Relaxed structures from a DFT study of a vacancy of N at the 180° domain wall on (11-20) in wurtzite AlN

They can include metastable forms and reference structures, such as a clean host or a free molecule. Learned potentials proposed many of the starting structures, and made any amorphous part.

The defect with the wall at one place (Al120N119, charge +3), relaxed in r2SCAN+rVV10:
239
Lattice="9.9454 0 0 0 10.7515 0 -0.0003 2.6871 23.3518" pbc="T T T"
N 2.788 2.965 0.818
Al 4.704 2.976 0.833
N 7.76 2.966 0.818
Al 9.675 2.975 0.834
N 0.303 4.736 0.824
Al 2.219 4.726 0.834
N 5.273 4.738 0.819
Al 7.188 4.727 0.834
N 2.788 8.341 0.817
N 7.76 8.341 0.817
Al 4.703 8.354 0.831
Al 9.674 8.353 0.832
N 0.302 10.113 0.819
Al 2.217 10.103 0.832
N 5.274 10.115 0.818
Al 7.189 10.103 0.831
N 2.8 0.273 2.349
Al 4.69 0.271 2.347
N 7.773 0.273 2.348
Al 9.662 0.27 2.347
N 0.314 2.053 2.349
Al 2.203 2.056 2.348
N 5.287 2.055 2.349
Al 7.176 2.057 2.347
N 2.801 5.649 2.349
Al 4.69 5.647 2.348
N 7.773 5.649 2.349
N 0.314 7.429 2.346
Al 2.203 7.433 2.346
N 5.286 7.431 2.347
Al 7.175 7.433 2.346
Al 9.662 5.646 2.35
N 2.796 2.956 3.898
Al 4.692 2.958 3.894
N 7.769 2.956 3.898
Al 9.665 2.957 3.894
N 0.31 4.747 3.899
Al 2.206 4.746 3.894
N 5.282 4.748 3.898
Al 7.178 4.746 3.895
N 2.795 8.332 3.897
Al 4.692 8.334 3.892
N 7.768 8.332 3.896
Al 9.665 8.333 3.89
N 0.309 10.123 3.898
Al 2.206 10.122 3.894
N 5.282 10.124 3.898
Al 7.178 10.122 3.893
N 0.313 2.053 5.447
Al 2.203 2.057 5.442
N 5.286 2.055 5.447
Al 7.175 2.057 5.441
N 2.799 5.649 5.447
Al 4.689 5.646 5.441
N 7.772 5.649 5.447
Al 9.661 5.645 5.441
N 0.313 7.429 5.442
Al 2.202 7.432 5.44
N 5.284 7.431 5.445
Al 7.173 7.432 5.438
N 2.799 11.024 5.448
Al 4.689 11.023 5.441
N 7.772 11.025 5.447
Al 9.661 11.023 5.44
Al 9.667 8.354 6.943
N 2.787 2.963 6.979
Al 4.702 2.977 6.958
N 7.758 2.965 6.978
Al 9.672 2.976 6.955
N 0.301 4.736 6.976
Al 2.217 4.724 6.955
N 5.272 4.739 6.978
Al 7.187 4.726 6.957
N 2.785 8.341 6.979
N 7.755 8.342 6.975
Al 4.702 8.355 6.953
N 0.299 10.113 6.979
Al 2.216 10.102 6.957
N 5.272 10.117 6.98
Al 7.186 10.105 6.957
Al 2.891 2.038 8.595
Al 7.859 2.041 8.595
N 4.803 2.052 8.611
N 9.774 2.053 8.609
Al 0.403 5.659 8.587
N 2.315 5.653 8.609
Al 5.377 5.664 8.592
N 7.289 5.652 8.61
Al 2.894 7.411 8.587
N 4.804 7.428 8.606
Al 7.855 7.412 8.586
N 9.769 7.418 8.591
Al 0.402 11.047 8.586
N 2.314 11.027 8.613
Al 5.376 11.044 8.594
N 7.291 11.029 8.61
Al 0.423 8.341 10.047
Al 0.424 2.97 10.101
N 2.311 2.959 10.143
Al 5.396 2.962 10.111
N 7.283 2.964 10.141
Al 2.915 4.738 10.102
N 4.801 4.747 10.141
Al 7.881 4.744 10.111
N 9.772 4.752 10.143
N 2.305 8.336 10.148
Al 5.405 8.342 10.094
N 7.293 8.335 10.141
Al 2.914 10.125 10.113
N 4.801 10.12 10.145
Al 7.878 10.125 10.114
N 9.774 10.117 10.145
Al 2.944 7.408 11.636
Al 0.423 11.072 11.635
Al 2.917 2.066 11.67
N 4.809 2.065 11.69
Al 7.871 2.068 11.67
N 9.77 2.077 11.677
Al 0.442 5.637 11.659
N 2.328 5.643 11.687
Al 5.412 5.637 11.663
N 7.307 5.647 11.697
N 4.816 7.433 11.673
Al 7.874 7.432 11.667
N 9.781 7.432 11.682
N 2.313 11.018 11.697
Al 5.407 11.036 11.662
N 7.303 11.021 11.693
Al 0.587 8.537 12.884
Al 0.427 2.914 13.211
Al 5.411 2.94 13.23
N 2.319 2.963 13.246
N 7.308 2.959 13.246
Al 2.945 4.732 13.19
N 4.818 4.739 13.231
Al 7.877 4.747 13.227
N 9.787 4.752 13.237
N 7.289 8.347 13.223
Al 5.366 8.38 13.158
N 4.819 10.149 13.242
Al 7.879 10.141 13.235
N 9.788 10.143 13.244
Al 2.946 10.179 13.241
N 2.364 8.331 13.254
Al 2.927 2.078 14.799
N 4.821 2.069 14.799
Al 7.888 2.068 14.799
N 9.794 2.068 14.799
Al 0.585 5.263 14.799
Al 5.366 5.556 14.799
N 7.29 5.622 14.799
N 2.367 5.658 14.799
Al 2.974 7.443 14.799
N 4.944 7.441 14.799
Al 7.244 7.441 14.798
Al 0.449 11.036 14.799
N 2.336 11.031 14.799
Al 5.418 11.037 14.799
N 7.316 11.018 14.798
N 2.366 8.331 16.343
Al 0.429 2.914 16.386
Al 5.412 2.94 16.367
N 2.32 2.963 16.351
N 7.309 2.959 16.351
Al 2.946 4.732 16.406
N 4.819 4.739 16.366
Al 7.878 4.747 16.37
N 9.788 4.751 16.36
N 7.29 8.347 16.373
Al 5.367 8.38 16.439
N 4.821 10.149 16.355
Al 7.88 10.141 16.361
N 9.789 10.143 16.352
Al 2.947 10.179 16.356
Al 0.589 8.538 16.713
Al 2.919 2.067 17.929
N 4.811 2.064 17.907
Al 7.872 2.068 17.928
N 9.771 2.075 17.92
Al 0.444 5.636 17.94
N 2.329 5.643 17.91
Al 5.413 5.636 17.936
N 7.309 5.647 17.9
N 4.817 7.432 17.924
Al 7.875 7.433 17.931
N 9.782 7.431 17.914
N 2.315 11.019 17.9
Al 5.408 11.035 17.937
N 7.304 11.021 17.903
Al 2.945 7.409 17.963
Al 0.424 11.071 17.964
Al 0.423 2.968 19.492
N 2.317 2.955 19.457
Al 5.395 2.959 19.481
N 7.29 2.96 19.459
Al 2.915 4.74 19.491
Al 7.881 4.746 19.482
N 4.808 4.751 19.459
N 9.779 4.756 19.457
Al 0.421 8.337 19.543
N 2.311 8.332 19.451
Al 5.405 8.339 19.498
N 7.3 8.331 19.458
Al 2.914 10.127 19.479
N 4.808 10.123 19.454
Al 7.877 10.126 19.479
N 9.781 10.12 19.454
Al 0.422 5.642 21.041
N 2.309 5.649 21.008
Al 5.394 5.646 21.036
N 7.282 5.648 21.007
Al 2.91 7.429 21.041
N 4.796 7.432 21.011
Al 7.872 7.429 21.041
N 9.762 7.423 21.026
Al 0.422 11.028 21.041
N 2.309 11.022 21.003
Al 5.393 11.026 21.034
N 7.283 11.024 21.005
Al 2.908 12.807 21.033
N 4.795 12.807 21.006
Al 7.877 12.809 21.032
N 9.767 12.808 21.008
N 2.314 2.964 22.537
Al 5.374 2.976 22.549
N 7.287 2.964 22.538
N 4.801 4.738 22.539
N 9.773 4.735 22.541
N 2.312 8.342 22.538
N 7.286 8.342 22.54
Al 2.888 10.103 22.549
N 4.801 10.115 22.536
Al 7.858 10.104 22.549
N 9.772 10.113 22.537
Al 0.401 2.975 22.552
Al 2.889 4.724 22.552
Al 7.859 4.725 22.55
Al 0.399 8.354 22.564
Al 5.373 8.354 22.554

The defect with the wall at one place (Al120N119, charge +3), relaxed in r2SCAN+rVV10:
239
Lattice="9.9454 0 0 0 10.7515 0 -0.0003 2.6871 23.3518" pbc="T T T"
N 2.809 2.965 0.816
Al 4.724 2.981 0.8
N 7.786 2.963 0.819
Al 9.698 2.983 0.793
N 0.326 4.741 0.815
Al 2.242 4.729 0.801
N 5.297 4.74 0.817
Al 7.209 4.726 0.8
N 2.811 8.34 0.816
N 7.785 8.341 0.815
Al 9.697 8.347 0.793
Al 4.723 8.352 0.798
N 0.331 10.106 0.797
Al 2.245 10.1 0.791
N 5.296 10.116 0.812
Al 7.206 10.099 0.793
N 2.807 0.272 2.347
Al 4.695 0.278 2.3
Al 9.677 0.278 2.254
Al 2.222 2.061 2.32
Al 7.186 2.062 2.319
Al 4.705 5.65 2.317
N 7.789 5.647 2.349
N 2.817 5.652 2.346
Al 9.676 5.658 2.306
N 0.328 7.44 2.349
Al 2.219 7.432 2.317
N 5.299 7.435 2.347
Al 7.185 7.426 2.308
N 7.795 0.272 2.354
N 0.326 2.054 2.351
N 5.299 2.057 2.35
Al 9.677 3.008 3.841
Al 7.156 10.097 3.842
N 2.797 2.957 3.899
Al 4.693 2.973 3.867
N 7.786 2.955 3.903
N 0.33 4.765 3.882
Al 2.229 4.756 3.876
N 5.291 4.753 3.896
Al 7.183 4.754 3.876
N 2.793 8.335 3.902
Al 4.688 8.325 3.869
N 7.772 8.331 3.894
Al 9.658 8.325 3.865
N 0.319 10.12 3.888
Al 2.226 10.12 3.873
N 5.284 10.121 3.879
Al 9.513 11.225 5.09
Al 2.221 2.078 5.441
N 5.28 2.085 5.448
Al 7.154 2.115 5.447
Al 4.688 5.628 5.435
Al 9.672 5.602 5.416
N 0.312 7.44 5.444
Al 2.223 7.435 5.433
N 5.281 7.427 5.437
Al 7.155 7.421 5.396
N 2.811 11.035 5.429
Al 4.734 11.067 5.365
N 0.311 2.079 5.45
N 2.791 5.647 5.452
N 7.78 5.652 5.452
N 7.736 11.019 5.46
N 2.784 2.955 7.004
Al 4.682 2.973 7.004
N 7.764 2.967 7.004
Al 9.65 2.972 7.004
N 0.306 4.756 7.004
Al 2.211 4.756 7.004
N 5.279 4.757 7.004
Al 7.173 4.766 7.004
Al 9.515 7.951 7.004
Al 4.734 8.245 7.004
N 2.809 8.311 7.004
N 7.733 8.346 7.004
Al 2.852 10.129 7.004
N 5.158 10.129 7.004
Al 7.126 10.131 7.004
N 7.734 11.019 8.549
N 0.31 2.079 8.558
Al 2.22 2.077 8.567
N 5.279 2.085 8.56
Al 7.152 2.115 8.561
N 2.79 5.647 8.556
Al 4.687 5.628 8.573
Al 9.671 5.602 8.592
N 7.779 5.651 8.556
N 0.311 7.439 8.565
Al 2.221 7.434 8.575
N 5.28 7.427 8.572
Al 7.154 7.42 8.612
N 2.809 11.035 8.578
Al 4.733 11.068 8.644
Al 9.511 11.226 8.919
N 2.795 2.958 10.109
Al 4.691 2.971 10.143
N 7.785 2.956 10.105
N 0.328 4.764 10.126
Al 2.227 4.756 10.134
N 5.289 4.752 10.112
Al 7.181 4.755 10.134
N 2.791 8.335 10.106
Al 4.686 8.324 10.141
N 7.77 8.332 10.115
Al 9.656 8.324 10.145
N 0.317 10.119 10.119
Al 2.225 10.121 10.137
N 5.282 10.12 10.129
Al 9.675 3.007 10.17
Al 7.155 10.097 10.168
N 0.319 2.056 11.659
Al 2.222 2.063 11.684
N 5.292 2.06 11.66
Al 7.186 2.063 11.684
N 2.809 5.648 11.664
Al 4.704 5.647 11.687
N 7.782 5.643 11.662
Al 9.676 5.656 11.697
N 0.32 7.444 11.662
Al 2.218 7.434 11.688
N 5.292 7.439 11.664
Al 7.185 7.428 11.696
N 2.799 11.019 11.663
Al 4.695 11.027 11.704
N 7.789 11.02 11.656
Al 9.679 11.024 11.748
N 2.817 2.96 13.21
Al 4.707 2.962 13.239
N 7.791 2.959 13.209
Al 9.678 2.965 13.246
N 0.332 4.744 13.213
Al 2.223 4.746 13.238
N 5.304 4.744 13.212
Al 7.192 4.744 13.239
N 2.818 8.336 13.213
Al 4.706 8.334 13.241
N 7.79 8.337 13.214
Al 9.678 8.33 13.247
N 0.337 10.111 13.232
Al 2.227 10.117 13.246
N 5.304 10.12 13.216
Al 7.19 10.117 13.247
N 0.327 2.05 14.743
N 5.298 2.051 14.742
N 2.812 5.652 14.744
N 7.785 5.652 14.743
N 0.326 7.423 14.746
N 5.298 7.426 14.745
N 2.813 11.03 14.746
N 7.787 11.029 14.744
Al 2.242 2.04 14.754
Al 7.211 2.039 14.754
Al 4.726 5.664 14.755
Al 9.699 5.663 14.758
Al 2.241 7.413 14.756
Al 7.211 7.412 14.758
Al 4.726 11.042 14.76
Al 9.7 11.042 14.77
Al 0.426 2.977 16.39
N 2.34 2.965 16.375
Al 5.398 2.977 16.389
N 7.313 2.964 16.374
Al 2.912 4.727 16.389
N 4.827 4.738 16.375
Al 7.883 4.726 16.39
N 9.798 4.737 16.376
N 2.34 8.341 16.375
N 7.312 8.339 16.376
Al 0.426 8.35 16.392
Al 5.397 8.351 16.39
Al 2.912 10.102 16.392
N 4.827 10.114 16.377
Al 7.882 10.101 16.392
N 9.797 10.111 16.381
Al 0.438 5.645 17.905
N 2.327 5.648 17.906
Al 5.41 5.646 17.905
N 7.3 5.648 17.906
Al 2.924 7.432 17.905
N 4.814 7.43 17.907
Al 7.897 7.431 17.906
N 9.786 7.428 17.907
Al 0.439 11.021 17.908
N 2.328 11.024 17.907
Al 5.411 11.022 17.906
N 7.3 11.024 17.907
Al 2.925 12.808 17.904
N 4.814 12.806 17.905
Al 7.897 12.808 17.904
N 9.787 12.804 17.904
Al 0.436 2.956 19.448
N 2.332 2.955 19.454
Al 5.408 2.957 19.45
N 7.305 2.955 19.455
Al 2.922 4.746 19.452
N 4.818 4.747 19.456
Al 7.894 4.745 19.452
N 9.791 4.746 19.456
Al 0.435 8.332 19.452
N 2.332 8.331 19.456
Al 5.408 8.332 19.453
N 7.304 8.331 19.456
Al 2.922 10.121 19.453
N 4.818 10.123 19.456
Al 7.894 10.121 19.452
N 9.79 10.121 19.457
Al 0.439 5.646 20.998
N 2.328 5.648 21.005
Al 5.411 5.647 21
N 7.301 5.648 21.006
Al 2.926 7.432 20.999
N 4.815 7.43 21.005
Al 7.897 7.432 21
N 9.787 7.428 21.005
Al 0.439 11.02 20.999
N 2.328 11.024 21.006
Al 5.411 11.022 21
N 7.301 11.024 21.005
Al 2.927 12.807 20.996
N 4.816 12.806 21.003
Al 7.898 12.807 20.998
N 9.787 12.804 21
Al 0.433 2.978 22.501
N 2.345 2.965 22.533
Al 5.398 2.979 22.511
N 7.315 2.964 22.537
Al 2.914 4.728 22.515
N 4.829 4.74 22.538
Al 7.884 4.726 22.515
N 9.801 4.737 22.537
N 2.342 8.339 22.536
N 7.314 8.338 22.538
Al 0.428 8.351 22.513
Al 5.398 8.352 22.516
Al 2.913 10.1 22.515
N 4.828 10.114 22.536
Al 7.884 10.099 22.513
N 9.799 10.111 22.534

The defect with the wall at one place (Al120N119, charge +3), relaxed in r2SCAN+rVV10:
239
Lattice="9.9454 0 0 0 10.7515 0 -0.0003 2.6871 23.3518" pbc="T T T"
N 2.793 2.966 0.816
Al 4.708 2.977 0.816
N 7.766 2.966 0.815
Al 9.68 2.976 0.815
N 0.307 4.737 0.818
Al 2.222 4.728 0.818
N 5.279 4.739 0.816
Al 7.194 4.728 0.817
N 2.793 8.341 0.817
N 7.766 8.341 0.816
Al 4.708 8.352 0.818
Al 9.68 8.351 0.818
N 0.308 10.112 0.818
Al 2.222 10.102 0.818
N 5.279 10.114 0.816
Al 7.194 10.102 0.818
N 2.805 0.274 2.347
Al 4.694 0.271 2.333
N 7.777 0.273 2.346
Al 9.666 0.269 2.332
N 0.319 2.053 2.343
Al 2.208 2.056 2.331
N 5.29 2.055 2.344
Al 7.179 2.056 2.33
N 2.804 5.649 2.348
Al 4.694 5.648 2.333
N 7.777 5.649 2.347
Al 9.666 5.647 2.333
N 0.319 7.429 2.347
Al 2.208 7.433 2.334
N 5.291 7.431 2.347
Al 7.18 7.433 2.333
N 2.798 2.957 3.897
Al 4.694 2.96 3.874
N 7.772 2.956 3.896
Al 9.667 2.958 3.869
N 0.313 4.747 3.9
Al 2.209 4.747 3.88
N 5.285 4.749 3.898
Al 7.181 4.747 3.88
N 2.799 8.331 3.898
Al 4.695 8.334 3.881
N 7.773 8.331 3.896
Al 9.668 8.332 3.879
N 0.314 10.121 3.897
Al 2.21 10.121 3.879
N 5.285 10.124 3.897
Al 7.181 10.12 3.879
N 0.316 2.053 5.436
Al 2.206 2.056 5.426
N 5.285 2.056 5.439
Al 7.17 2.054 5.421
N 2.8 5.648 5.448
N 7.776 5.647 5.447
Al 9.662 5.65 5.428
Al 4.691 5.651 5.429
N 0.316 7.43 5.449
Al 2.207 7.434 5.432
N 5.287 7.432 5.446
Al 7.175 7.433 5.428
N 2.802 11.026 5.446
Al 4.692 11.022 5.429
N 7.775 11.027 5.443
Al 9.662 11.021 5.424
Al 4.707 2.986 6.931
Al 9.645 2.98 6.9
Al 2.225 4.729 6.949
Al 7.187 4.732 6.95
Al 4.707 8.356 6.95
Al 9.664 8.365 6.937
Al 2.217 10.096 6.94
Al 7.191 10.103 6.943
N 2.785 2.962 6.985
N 7.752 2.961 6.977
N 0.301 4.729 6.992
N 5.273 4.744 6.981
N 2.789 8.339 6.98
N 7.755 8.343 6.972
N 0.3 10.123 6.978
N 5.278 10.12 6.978
Al 2.938 2.004 8.563
N 4.821 2.045 8.589
Al 7.851 2.038 8.589
N 9.771 2.042 8.603
Al 0.4 5.724 8.558
N 2.307 5.654 8.615
Al 5.39 5.684 8.585
N 7.303 5.654 8.607
Al 2.9 7.422 8.594
N 4.809 7.435 8.609
Al 7.85 7.427 8.59
N 9.765 7.452 8.597
Al 0.419 11.032 8.586
N 2.321 11.024 8.608
Al 5.398 11.031 8.589
N 7.309 11.027 8.611
Al 0.593 3.182 9.737
Al 5.364 3.01 10.048
N 2.356 2.96 10.143
N 7.274 2.978 10.118
Al 2.943 4.802 10.133
N 4.809 4.772 10.139
Al 7.876 4.764 10.127
N 9.779 4.768 10.137
Al 0.424 8.295 10.107
N 2.309 8.341 10.146
Al 5.408 8.32 10.125
N 7.297 8.338 10.145
Al 2.94 10.103 10.083
N 4.807 10.112 10.13
Al 7.873 10.12 10.122
N 9.776 10.123 10.139
Al 2.967 2.068 11.692
N 4.939 2.068 11.693
Al 7.232 2.067 11.693
N 7.312 5.642 11.693
Al 0.445 5.66 11.694
N 2.331 5.654 11.694
Al 5.414 5.662 11.696
N 4.816 7.446 11.696
Al 7.884 7.443 11.696
N 9.79 7.444 11.695
Al 2.922 7.453 11.697
Al 0.58 10.642 11.696
Al 5.359 10.933 11.697
N 2.363 11.034 11.694
N 7.283 10.999 11.694
N 2.363 2.956 13.238
N 9.787 4.768 13.247
N 2.317 8.34 13.247
N 7.307 8.336 13.247
Al 5.362 3.005 13.334
N 7.286 2.972 13.267
Al 2.944 4.804 13.251
N 4.817 4.774 13.251
Al 7.877 4.766 13.256
Al 0.425 8.289 13.283
Al 5.409 8.317 13.264
Al 2.942 10.109 13.302
N 4.816 10.115 13.263
Al 7.875 10.124 13.265
N 9.785 10.127 13.257
Al 0.585 3.162 13.606
N 4.816 2.057 14.819
Al 7.874 2.057 14.825
N 9.782 2.056 14.809
N 2.314 5.644 14.796
N 7.304 5.646 14.799
Al 5.407 5.66 14.833
Al 2.918 7.443 14.825
N 4.81 7.44 14.804
Al 7.871 7.444 14.824
N 9.77 7.452 14.817
Al 0.442 11.013 14.835
N 2.328 11.02 14.806
Al 5.412 11.013 14.832
N 7.308 11.024 14.796
Al 2.944 2.034 14.858
Al 0.423 5.696 14.859
N 2.312 2.957 16.346
N 4.809 4.747 16.35
N 9.781 4.744 16.349
Al 0.422 2.961 16.439
Al 5.405 2.963 16.395
N 7.301 2.956 16.352
Al 2.915 4.752 16.376
Al 7.878 4.751 16.375
Al 0.424 8.343 16.39
N 2.318 8.332 16.353
Al 5.396 8.335 16.379
N 7.291 8.337 16.355
Al 2.915 10.117 16.388
N 4.808 10.126 16.354
Al 7.882 10.123 16.379
N 9.78 10.132 16.353
N 4.803 2.06 17.908
Al 0.421 5.65 17.934
N 2.316 5.644 17.901
Al 5.393 5.647 17.927
N 7.29 5.645 17.903
Al 2.907 7.435 17.927
N 4.802 7.435 17.905
Al 7.876 7.437 17.925
N 9.774 7.435 17.906
Al 0.421 11.015 17.935
N 2.316 11.022 17.906
Al 5.393 11.019 17.929
N 7.289 11.021 17.905
Al 2.909 12.809 17.934
Al 7.872 12.808 17.933
N 9.769 12.802 17.924
Al 0.417 2.958 19.486
N 2.312 2.957 19.457
Al 5.389 2.959 19.476
N 7.285 2.957 19.459
Al 2.905 4.747 19.471
N 4.8 4.748 19.456
Al 7.875 4.747 19.471
N 9.772 4.746 19.456
Al 0.417 8.331 19.475
N 2.313 8.332 19.456
Al 5.39 8.333 19.471
N 7.286 8.332 19.457
Al 2.904 10.121 19.474
N 4.8 10.123 19.458
Al 7.875 10.12 19.472
N 9.772 10.12 19.46
Al 0.419 5.647 21.022
N 2.308 5.648 21.005
Al 5.392 5.648 21.02
N 7.281 5.648 21.005
Al 2.906 7.432 21.021
N 4.794 7.431 21.006
Al 7.877 7.432 21.021
N 9.767 7.429 21.008
Al 0.419 11.021 21.024
N 2.308 11.024 21.007
Al 5.392 11.022 21.022
N 7.281 11.024 21.006
Al 2.906 12.807 21.023
N 4.794 12.806 21.007
Al 7.877 12.807 21.023
N 9.766 12.804 21.012
Al 0.404 2.975 22.54
N 2.318 2.965 22.537
Al 5.377 2.976 22.537
N 7.291 2.965 22.538
Al 2.891 4.727 22.535
N 4.805 4.738 22.535
Al 7.863 4.727 22.535
N 9.777 4.736 22.536
N 2.319 8.34 22.537
N 7.292 8.341 22.537
Al 0.404 8.351 22.537
Al 5.377 8.352 22.536
Al 2.891 10.102 22.537
N 4.805 10.113 22.537
Al 7.863 10.102 22.536
N 9.778 10.112 22.538

The defect with the wall at one place (Al120N119, charge +3), relaxed in r2SCAN+rVV10:
239
Lattice="9.9454 0 0 0 10.7515 0 -0.0003 2.6871 23.3518" pbc="T T T"
N 2.797 2.966 0.813
Al 4.711 2.976 0.815
N 7.77 2.966 0.814
Al 9.683 2.976 0.814
N 0.311 4.737 0.817
Al 2.225 4.727 0.817
N 5.283 4.737 0.815
Al 7.197 4.728 0.817
N 2.797 8.341 0.816
N 7.769 8.341 0.816
Al 4.711 8.351 0.817
Al 9.683 8.35 0.818
N 0.311 10.111 0.816
Al 2.225 10.102 0.817
N 5.283 10.112 0.815
Al 7.197 10.102 0.817
N 2.81 0.272 2.345
Al 4.699 0.27 2.33
N 7.782 0.272 2.345
Al 9.671 0.269 2.33
N 0.324 2.052 2.34
Al 2.213 2.055 2.327
N 5.296 2.053 2.342
Al 7.184 2.055 2.328
N 2.809 5.648 2.347
Al 4.698 5.646 2.331
N 7.782 5.648 2.347
Al 9.671 5.646 2.332
N 0.323 7.428 2.345
Al 2.212 7.431 2.332
N 5.295 7.429 2.345
Al 7.184 7.431 2.332
N 2.806 2.956 3.89
Al 4.702 2.957 3.874
N 7.779 2.956 3.891
Al 9.673 2.956 3.869
N 0.319 4.744 3.897
Al 2.216 4.745 3.881
N 5.292 4.746 3.895
Al 7.188 4.746 3.881
N 2.806 8.33 3.895
Al 4.702 8.331 3.881
N 7.779 8.33 3.895
Al 9.674 8.33 3.879
N 0.321 10.119 3.892
Al 2.217 10.119 3.879
N 5.293 10.12 3.892
Al 7.188 10.119 3.88
N 0.321 2.055 5.433
Al 2.217 2.054 5.412
N 5.291 2.056 5.439
Al 7.184 2.054 5.413
N 2.801 5.641 5.449
Al 4.699 5.646 5.421
Al 9.673 5.646 5.421
N 0.319 7.432 5.447
Al 2.216 7.431 5.423
N 5.29 7.433 5.447
Al 7.186 7.433 5.424
N 2.805 11.018 5.446
Al 4.702 11.017 5.419
N 7.78 11.02 5.445
Al 9.673 11.017 5.415
N 7.779 5.642 5.45
Al 9.654 2.961 6.929
N 2.809 2.959 6.989
Al 4.698 2.963 6.956
N 7.775 2.959 6.991
N 0.318 4.736 7.014
Al 2.215 4.748 6.98
N 5.287 4.743 6.996
Al 7.173 4.747 6.975
N 2.807 8.329 6.996
Al 4.698 8.332 6.977
N 7.78 8.335 6.994
Al 9.665 8.341 6.966
N 0.323 10.123 6.994
Al 2.212 10.106 6.966
N 5.3 10.116 6.989
Al 7.186 10.115 6.971
N 0.335 2.044 8.488
Al 2.284 1.992 8.466
N 5.264 2.05 8.514
Al 7.185 2.031 8.479
N 2.786 5.649 8.537
Al 4.707 5.678 8.492
N 7.748 5.652 8.53
Al 9.639 5.704 8.47
N 0.302 7.434 8.514
Al 2.222 7.418 8.502
N 5.275 7.434 8.529
Al 7.186 7.424 8.5
N 2.808 11.001 8.522
Al 4.726 11.023 8.491
N 7.77 11.03 8.528
Al 9.675 11.036 8.486
Al 0.539 3.21 9.825
Al 5.345 3.015 10.083
N 7.302 2.971 10.135
Al 0.389 8.312 10.134
Al 2.926 10.077 10.123
Al 7.85 10.107 10.145
N 2.334 2.97 10.165
Al 2.93 4.78 10.173
N 4.819 4.763 10.163
Al 7.842 4.752 10.159
N 9.76 4.787 10.178
N 2.302 8.343 10.17
Al 5.392 8.334 10.156
N 7.308 8.34 10.159
N 4.817 10.104 10.152
N 9.777 10.122 10.153
Al 2.956 2.07 11.69
N 4.915 2.065 11.694
Al 7.265 2.067 11.698
N 7.295 5.65 11.701
Al 0.437 5.674 11.704
N 2.318 5.658 11.702
Al 5.407 5.665 11.697
N 4.803 7.442 11.699
Al 7.877 7.445 11.695
N 9.774 7.448 11.705
Al 2.914 7.453 11.694
Al 0.572 10.655 11.695
Al 5.356 10.943 11.696
N 2.352 11.039 11.694
N 7.274 11.004 11.697
N 2.357 2.959 13.242
N 2.312 8.341 13.249
N 7.298 8.338 13.249
Al 5.355 3.005 13.331
N 7.28 2.974 13.271
Al 2.939 4.805 13.258
N 4.811 4.775 13.254
Al 7.87 4.769 13.262
N 9.779 4.773 13.255
Al 0.42 8.298 13.286
Al 5.402 8.32 13.267
Al 2.937 10.111 13.304
N 4.811 10.119 13.264
Al 7.869 10.124 13.269
N 9.78 10.134 13.258
Al 0.581 3.168 13.613
N 4.812 2.059 14.819
Al 7.869 2.059 14.829
N 9.777 2.059 14.812
N 2.309 5.647 14.8
N 7.298 5.649 14.802
Al 5.402 5.662 14.835
Al 2.913 7.446 14.826
N 4.805 7.442 14.805
Al 7.866 7.448 14.825
N 9.765 7.456 14.819
Al 0.438 11.017 14.837
N 2.324 11.023 14.807
Al 5.408 11.014 14.832
N 7.303 11.026 14.798
Al 2.94 2.036 14.859
Al 0.418 5.7 14.864
N 2.308 2.959 16.348
Al 0.419 2.964 16.442
Al 5.402 2.965 16.395
N 7.297 2.959 16.355
N 4.805 4.749 16.352
N 9.778 4.746 16.352
Al 2.911 4.754 16.379
Al 7.874 4.754 16.378
Al 0.42 8.347 16.392
N 2.315 8.335 16.355
Al 5.392 8.337 16.38
N 7.287 8.339 16.356
Al 2.912 10.119 16.389
N 4.805 10.128 16.355
Al 7.878 10.125 16.381
N 9.776 10.135 16.354
N 4.801 2.061 17.909
N 2.313 5.646 17.903
Al 5.391 5.649 17.928
N 7.288 5.647 17.905
Al 0.419 5.652 17.936
Al 2.905 7.437 17.927
N 4.8 7.437 17.905
Al 7.874 7.439 17.926
N 9.772 7.437 17.907
Al 0.419 11.017 17.936
N 2.314 11.024 17.907
Al 5.391 11.021 17.93
N 7.287 11.023 17.906
Al 2.908 12.81 17.935
Al 7.87 12.809 17.935
N 9.767 12.804 17.925
Al 0.417 2.959 19.487
N 2.312 2.958 19.457
Al 5.389 2.96 19.477
N 7.284 2.959 19.46
Al 2.904 4.749 19.471
N 4.799 4.749 19.456
Al 7.874 4.748 19.471
N 9.771 4.747 19.457
Al 0.417 8.333 19.476
N 2.312 8.333 19.457
Al 5.389 8.334 19.472
N 7.285 8.333 19.458
Al 2.904 10.122 19.474
N 4.799 10.124 19.458
Al 7.874 10.122 19.473
N 9.771 10.121 19.46
Al 0.42 5.648 21.023
N 2.308 5.649 21.005
Al 5.393 5.648 21.02
N 7.281 5.65 21.006
Al 2.907 7.433 21.021
N 4.795 7.431 21.006
Al 7.878 7.433 21.021
N 9.767 7.43 21.008
Al 0.419 11.021 21.024
N 2.308 11.025 21.007
Al 5.393 11.023 21.022
N 7.281 11.025 21.007
Al 2.907 12.808 21.023
N 4.795 12.806 21.007
Al 7.877 12.808 21.024
N 9.767 12.804 21.012
Al 0.406 2.975 22.539
N 2.32 2.966 22.537
Al 5.379 2.976 22.536
N 7.293 2.966 22.538
Al 2.893 4.727 22.534
N 4.807 4.737 22.534
Al 7.865 4.727 22.534
N 9.779 4.736 22.535
N 2.321 8.341 22.537
N 7.293 8.341 22.537
Al 0.407 8.351 22.537
Al 5.38 8.352 22.535
Al 2.893 10.102 22.536
N 4.807 10.113 22.536
Al 7.865 10.102 22.536
N 9.779 10.111 22.538
